Relaxed surfaces of AlInP2 (F-43m)

Miller indices refer to the conventional cell with roughly a = 11.3 Å. A slab's termination, or an adsorbate's site, needn't be the most stable one. Unless it was free, the lattice is the bulk crystal's, which may come from another functional.

A (110) slab (12 Al, 12 In and 24 P atoms), relaxed in r2SCAN+rVV10 with the first 16 atoms held:
48
Lattice="8.0264 0 0 0 11.351 0 0 0 24.4628" pbc="T T F"
P 1.917 8.513 11.183
P 6.11 8.513 11.183
In 0 4.246 11.258
Al 4.013 4.256 11.275
Al 0 9.931 11.271
In 4.013 9.922 11.288
P 2.096 2.838 11.363
P 5.93 2.838 11.363
P 0 0 13.28
P 4.013 0.127 13.28
Al 2.008 1.42 13.28
Al 6.018 1.42 13.28
P 4.013 5.548 13.28
P 0 5.676 13.28
In 2.021 7.105 13.28
In 6.005 7.105 13.28
P 2.126 2.873 7.002
P 5.901 2.873 7.002
P 1.895 8.213 7.158
P 6.131 8.213 7.158
In 0 4.051 7.562
In 4.013 9.439 7.621
Al 4.013 4.005 7.748
Al 0 9.392 7.81
P 4.013 0.007 9.189
In 1.998 1.49 9.157
In 6.028 1.49 9.157
Al 2.003 7.106 9.241
Al 6.024 7.106 9.241
P 0 5.842 9.302
P 0 11.242 9.261
P 4.013 5.731 9.366
P 2.098 2.835 15.199
P 5.928 2.835 15.199
Al 4.013 4.256 15.278
Al 0 9.995 15.318
In 0 4.258 15.387
P 1.921 8.591 15.353
P 6.105 8.591 15.353
In 4.013 10.028 15.449
Al 1.974 6.742 16.771
Al 6.053 6.742 16.771
In 2.032 1.044 16.957
In 5.995 1.044 16.957
P 4.013 5.643 17.191
P 0 11.051 17.428
P 0 5.706 17.492
P 4.013 11.159 17.779

A (310) slab (24 Al, 24 In and 48 P atoms), relaxed in r2SCAN+rVV10:
96
Lattice="11.351 0 0 0 17.9476 0 0 0 25.1889" pbc="T T F"
P 7.74 13.946 7.351
In 10.424 0.376 7.543
P 8.037 4.997 7.494
P 6.448 6.569 7.626
P 6.135 15.441 7.841
P 0.125 16.106 7.857
Al 10.387 9.149 7.982
P 11.293 7.085 8.235
In 0.983 2.229 8.273
In 1.037 10.874 8.343
Al 7.296 12.093 8.639
P 2.912 0.741 8.728
Al 7.4 3.156 8.729
P 8.365 9.998 8.849
P 3.087 9.618 8.936
In 9.762 14.571 8.877
P 8.413 1.053 8.98
Al 9.734 5.551 9.132
In 4.71 5.692 9.194
Al 4.723 14.434 9.374
Al 1.395 17.069 9.643
P 11.307 12.693 9.716
In 7.023 7.988 9.768
Al 1.478 8.061 9.82
In 7.055 16.917 9.766
P 11.08 3.686 9.919
P 5.64 3.564 10.148
P 5.597 12.424 10.197
P 2.851 15.29 10.488
In 4.051 1.657 10.749
Al 9.847 1.806 10.808
P 2.873 6.365 10.778
Al 4.135 10.573 10.803
In 9.909 10.877 10.819
P 8.416 6.227 10.975
P 8.506 15.222 11.01
P 11.312 17.934 11.544
P 0.107 8.994 11.607
In 1.388 13.512 11.619
P 5.671 17.89 11.615
In 1.377 4.501 11.686
P 5.578 8.888 11.692
Al 7.092 13.473 11.835
Al 7.003 4.522 11.868
P 8.444 2.741 12.495
P 2.796 11.567 12.496
In 4.24 16.055 12.518
Al 4.263 7.126 12.601
Al 9.938 16.206 12.588
P 2.768 2.643 12.694
In 9.916 7.277 12.671
P 8.472 11.765 12.693
Al 1.328 0.862 13.321
Al 1.416 9.859 13.354
In 7.053 0.883 13.503
P 11.254 14.444 13.497
P 5.637 5.398 13.644
P 11.346 5.442 13.574
In 7.064 9.82 13.57
P 5.782 14.338 13.582
P 2.831 8.109 14.179
P 2.741 17.105 14.214
Al 4.172 3.579 14.381
In 9.726 3.727 14.44
In 4.233 12.455 14.37
Al 9.81 12.758 14.386
P 8.548 16.967 14.411
P 8.526 8.042 14.701
P 11.316 1.821 15.041
P 11.273 10.908 14.992
P 5.404 1.698 15.27
In 1.379 6.415 15.423
In 1.347 15.344 15.421
Al 7.153 15.271 15.369
Al 7.07 6.263 15.546
P 5.631 10.638 15.473
Al 10.399 8.898 15.815
In 10.386 17.64 15.995
Al 4.058 17.781 16.057
P 2.737 4.331 16.209
In 4.087 8.761 16.312
P 2.689 13.334 16.339
P 8.763 13.714 16.253
Al 1.725 2.228 16.46
P 8.588 4.643 16.461
Al 1.62 11.239 16.55
In 6.712 12.458 16.846
In 6.658 3.156 16.916
P 5.617 16.247 16.954
Al 4.712 14.183 17.207
P 5.8 7.226 17.332
P 0.46 7.891 17.347
In 4.748 5.008 17.646
P 0.772 16.762 17.563
P 2.361 0.387 17.695
P 2.064 9.385 17.837

A (331) slab (32 Al, 32 In and 64 P atoms), relaxed in r2SCAN+rVV10 with the first 48 atoms held:
128
Lattice="16.0528 0 0 4.0132 17.4931 0 0 0 24.7856" pbc="T T F"
In 8.026 16.559 10.739
In 16.053 16.559 10.739
Al 2.005 7.827 10.75
Al 6.021 7.827 10.75
Al 10.031 7.827 10.75
Al 14.048 7.827 10.75
Al 4.013 16.572 10.752
Al 12.04 16.572 10.752
P 8.026 6.568 11.047
P 16.053 6.568 11.047
P 4.013 6.445 11.076
P 12.04 6.445 11.076
P 5.93 15.212 11.164
P 10.123 15.212 11.164
P 13.956 15.212 11.164
P 18.149 15.212 11.164
In 1.992 2.312 12.05
In 6.035 2.312 12.05
In 10.018 2.312 12.05
In 14.061 2.312 12.05
In 4.013 11.042 12.069
Al 8.026 11.047 12.051
In 12.04 11.042 12.069
Al 16.053 11.047 12.051
P 6.11 9.647 12.291
P 9.943 9.647 12.291
P 14.136 9.647 12.291
P 17.97 9.647 12.291
P 8.026 0.797 12.407
P 16.053 0.797 12.407
P 4.013 0.921 12.378
P 12.04 0.921 12.378
In 8.026 5.511 13.343
In 16.053 5.511 13.343
Al 4.013 5.523 13.357
Al 12.04 5.523 13.357
Al 6.018 14.272 13.355
Al 10.035 14.272 13.355
Al 14.045 14.272 13.355
Al 18.061 14.272 13.355
P 8.026 12.89 13.68
P 16.053 12.89 13.68
P 4.013 13.013 13.651
P 12.04 13.013 13.651
P 2.096 4.164 13.768
P 5.93 4.164 13.768
P 10.123 4.164 13.768
P 13.956 4.164 13.768
In 4.013 9.666 6.992
In 12.04 9.666 6.992
P 8.026 7.13 7.501
P 16.053 7.13 7.501
P 8.026 17.484 8.324
P 16.052 17.484 8.324
P 6.295 8.337 8.379
P 9.758 8.337 8.379
P 14.322 8.337 8.379
P 17.784 8.337 8.379
P 4.013 17.473 8.55
P 12.039 17.473 8.55
Al 2.031 1.155 8.734
Al 5.994 1.155 8.735
Al 10.058 1.155 8.734
Al 14.02 1.155 8.735
Al 8.027 9.748 8.869
Al 16.053 9.748 8.869
In 8.026 4.995 9.134
In 16.053 4.995 9.134
P 4.013 11.558 9.357
P 12.04 11.558 9.357
P 1.999 3.361 9.513
P 6.027 3.361 9.514
P 10.026 3.361 9.513
P 14.053 3.361 9.514
P 8.026 11.882 9.768
P 16.053 11.882 9.768
In 5.842 13.135 9.825
In 10.211 13.135 9.824
In 13.869 13.135 9.825
In 18.237 13.135 9.824
Al 4.013 4.437 9.881
Al 12.039 4.437 9.881
Al 8.029 0.08 14.712
Al 16.055 0.08 14.712
In 5.991 8.875 14.823
In 10.06 8.875 14.824
In 14.018 8.875 14.823
In 18.086 8.875 14.824
P 10.142 16.092 14.848
P 18.168 16.092 14.848
In 4.015 0.074 14.885
In 12.041 0.074 14.885
P 5.915 16.091 14.851
P 13.941 16.091 14.851
P 4.012 7.273 14.956
P 12.039 7.273 14.956
P 8.026 7.433 15.028
P 16.052 7.433 15.028
Al 2.032 3.06 16.027
Al 5.998 3.06 16.025
Al 10.059 3.06 16.027
Al 14.024 3.06 16.025
Al 8.027 11.897 15.984
Al 16.054 11.897 15.984
In 4.014 12.019 16.079
In 12.04 12.019 16.079
P 8.028 1.824 16.217
P 16.055 1.824 16.217
P 4.016 1.871 16.533
P 12.042 1.871 16.533
P 6.09 10.685 16.565
P 9.964 10.686 16.565
P 14.116 10.685 16.565
P 17.99 10.686 16.565
Al 4.012 5.743 16.781
Al 12.039 5.743 16.781
In 5.87 14.437 16.794
In 10.175 14.445 16.798
In 13.897 14.437 16.794
In 18.202 14.445 16.798
In 8.026 5.82 16.955
In 16.053 5.82 16.955
P 2.119 4.791 17.674
P 5.906 4.792 17.673
P 10.146 4.791 17.674
P 13.932 4.792 17.673
P 8.023 13.498 17.757
P 16.049 13.498 17.757

A (331) slab (16 Al, 16 In and 32 P atoms), relaxed in r2SCAN+rVV10 with the first 32 atoms held:
64
Lattice="8.0264 0 0 4.0132 17.4931 0 0 0 23.821" pbc="T T F"
Al 2.008 1.382 9.786
Al 6.018 1.382 9.786
In 4.013 10.114 9.774
Al 8.026 10.127 9.788
P 0 0 10.112
P 4.013 0.124 10.082
P 6.11 8.767 10.199
P 9.943 8.767 10.199
Al 4.013 4.602 11.087
In 8.026 4.597 11.105
In 6.035 13.36 11.086
In 10.018 13.36 11.086
P 2.096 3.202 11.326
P 5.93 3.202 11.326
P 8.026 11.845 11.443
P 4.013 11.969 11.414
Al 2.005 7.827 12.39
Al 6.021 7.827 12.39
Al 4.013 16.572 12.392
In 8.026 16.559 12.378
P 4.013 6.445 12.716
P 8.026 6.568 12.687
P 5.93 15.212 12.803
P 10.123 15.212 12.803
In 1.992 2.312 13.69
In 6.035 2.312 13.69
In 4.013 11.042 13.709
Al 8.026 11.047 13.691
P 6.11 9.647 13.93
P 9.943 9.647 13.93
P 8.026 0.797 14.047
P 4.013 0.921 14.018
P 4.013 10.916 7.286
P 2.125 1.823 7.432
P 5.902 1.823 7.432
In 8.026 3.076 7.529
P 8.026 10.949 7.543
Al 5.981 12.066 7.719
Al 10.072 12.066 7.719
Al 4.013 3.093 7.775
P 8.026 5.414 8.395
P 5.929 14.28 8.497
P 10.124 14.28 8.497
P 4.013 5.264 8.717
In 8.026 15.596 8.727
In 2.005 6.729 8.857
In 6.021 6.729 8.857
Al 4.013 15.504 8.945
Al 4.013 5.366 15.023
Al 5.992 14.048 15.054
Al 10.06 14.048 15.054
In 8.026 5.397 15.241
P 8.026 12.84 15.159
P 2.111 4.073 15.437
P 5.915 4.073 15.437
P 4.013 12.833 15.415
Al 4.013 16.734 15.829
In 1.988 8.192 16.013
In 6.038 8.192 16.013
In 8.026 16.81 15.968
P 4.013 7.017 16.744
P 5.912 15.779 16.695
P 10.141 15.779 16.695
P 8.026 7.249 17.089
